Relaxed structures: Pnma PtSi(101) on Pm-3m TmMg(110)

2 cells of PtSi(101) on 3 of TmMg(110), with [010] along [001]; the film is strained by +3.6% and −2.9% in the plane and −0.7% along its normal. The learned potential PET-MAD placed the film on the substrate, for up to three pairs of terminations. DFT then relaxed up to 6 Å on each side of the interface, with the rest of the substrate held and the rest of the film rigid, and the same atoms of each slab alone.

The interface (15 Mg, 24 Pt, 24 Si and 15 Tm atoms), relaxed in r2SCAN+rVV10:
78
Lattice="3.7361 0 0 0 15.8509 0 0 0 38.4" pbc="T T F"
Mg 1.867 2.632 7.494
Mg 1.867 7.916 7.494
Mg 1.867 13.199 7.494
Tm 3.735 5.273 7.644
Tm 3.735 10.557 7.644
Tm 3.735 15.841 7.644
Tm 3.731 2.64 10.187
Tm 3.731 7.924 10.187
Tm 3.731 13.207 10.187
Mg 1.868 0 10.269
Mg 1.868 5.284 10.269
Mg 1.868 10.567 10.269
Tm 0 0 12.925
Mg 1.868 2.642 12.925
Tm 0 5.284 12.925
Mg 1.868 7.925 12.925
Tm 0 10.567 12.925
Mg 1.868 13.209 12.925
Mg 2.047 5.291 15.445
Tm 3.618 13.201 15.521
Tm 0.135 7.949 15.634
Mg 1.769 15.799 15.573
Tm 0.089 2.612 15.684
Mg 1.791 10.608 15.67
Tm 0.541 5.224 18.076
Mg 1.432 13.22 18.184
Tm 3.264 15.764 18.358
Mg 2.34 7.763 18.485
Tm 3.22 10.708 18.553
Mg 2.455 2.839 18.805
Pt 3.169 13.281 20.237
Pt 0.858 1.435 20.338
Pt 2.585 5.338 20.27
Pt 1.003 9.292 20.301
Si 1.262 14.872 20.439
Si 0.742 6.911 20.541
Si 1.247 11.736 20.752
Si 0.769 3.787 20.985
Si 2.763 1.718 21.84
Si 2.849 9.629 21.82
Si 2.937 14.303 22.489
Si 2.798 6.39 22.556
Pt 2.701 11.929 22.737
Pt 2.696 4.018 22.784
Pt 0.981 7.949 22.792
Pt 1.085 15.847 22.772
Pt 2.895 1.679 24.285
Pt 0.863 5.64 24.349
Pt 2.853 9.62 24.274
Pt 0.839 13.56 24.337
Si 0.956 11.184 24.418
Si 0.964 3.251 24.461
Si 0.898 0.043 25.188
Si 0.898 7.969 25.188
Si 2.768 5.922 25.898
Si 2.768 13.847 25.898
Si 2.765 2.694 26.638
Si 2.765 10.619 26.638
Pt 2.762 0.309 26.738
Pt 2.762 8.234 26.738
Pt 0.895 4.255 26.787
Pt 0.895 12.181 26.787
Pt 0.896 1.9 28.292
Pt 2.769 5.915 28.285
Pt 0.896 9.825 28.292
Pt 2.769 13.84 28.285
Si 0.901 7.409 28.544
Si 0.901 15.334 28.544
Si 0.893 4.167 29.267
Si 0.893 12.092 29.267
Si 2.764 2.04 30.078
Si 2.764 9.965 30.078
Pt 0.884 0.372 30.69
Pt 2.76 4.376 30.661
Pt 0.884 8.297 30.69
Pt 2.76 12.302 30.661
Si 2.754 6.793 30.823
Si 2.754 14.718 30.823

The strained slab of Pnma PtSi(101) alone (24 Pt and 24 Si atoms), relaxed in r2SCAN+rVV10:
48
Lattice="3.7361 0 0 0 15.8509 0 0 0 24" pbc="T T F"
Si 0.995 7 6.684
Si 0.983 14.924 6.683
Pt 2.886 5.548 6.835
Pt 2.871 13.471 6.836
Pt 0.916 1.464 6.905
Pt 0.922 9.39 6.906
Si 0.891 3.803 7.508
Si 0.894 11.73 7.506
Si 2.783 1.731 8.245
Si 2.789 9.657 8.246
Si 2.788 6.384 8.999
Si 2.793 14.31 8.999
Pt 2.719 4.005 9.236
Pt 2.726 11.93 9.238
Pt 0.925 7.862 9.262
Pt 0.932 15.787 9.262
Pt 2.799 1.636 10.739
Pt 2.796 9.561 10.739
Pt 0.874 5.586 10.83
Pt 0.875 13.511 10.831
Si 0.915 3.199 10.891
Si 0.914 11.125 10.89
Si 0.89 -0.001 11.644
Si 0.89 7.924 11.644
Si 2.76 5.878 12.354
Si 2.76 13.803 12.354
Si 2.757 2.649 13.093
Si 2.757 10.575 13.093
Pt 2.754 0.264 13.194
Pt 0.887 4.211 13.243
Pt 2.754 8.19 13.194
Pt 0.887 12.136 13.243
Pt 0.888 1.855 14.748
Pt 2.76 5.87 14.741
Pt 0.888 9.78 14.748
Pt 2.76 13.796 14.741
Si 0.893 7.364 15
Si 0.893 15.29 15
Si 0.885 4.122 15.722
Si 0.885 12.048 15.722
Si 2.756 1.995 16.534
Si 2.756 9.921 16.534
Pt 0.875 0.327 17.146
Pt 2.752 4.332 17.117
Pt 0.875 8.253 17.146
Pt 2.752 12.257 17.117
Si 2.746 6.748 17.279
Si 2.746 14.673 17.279
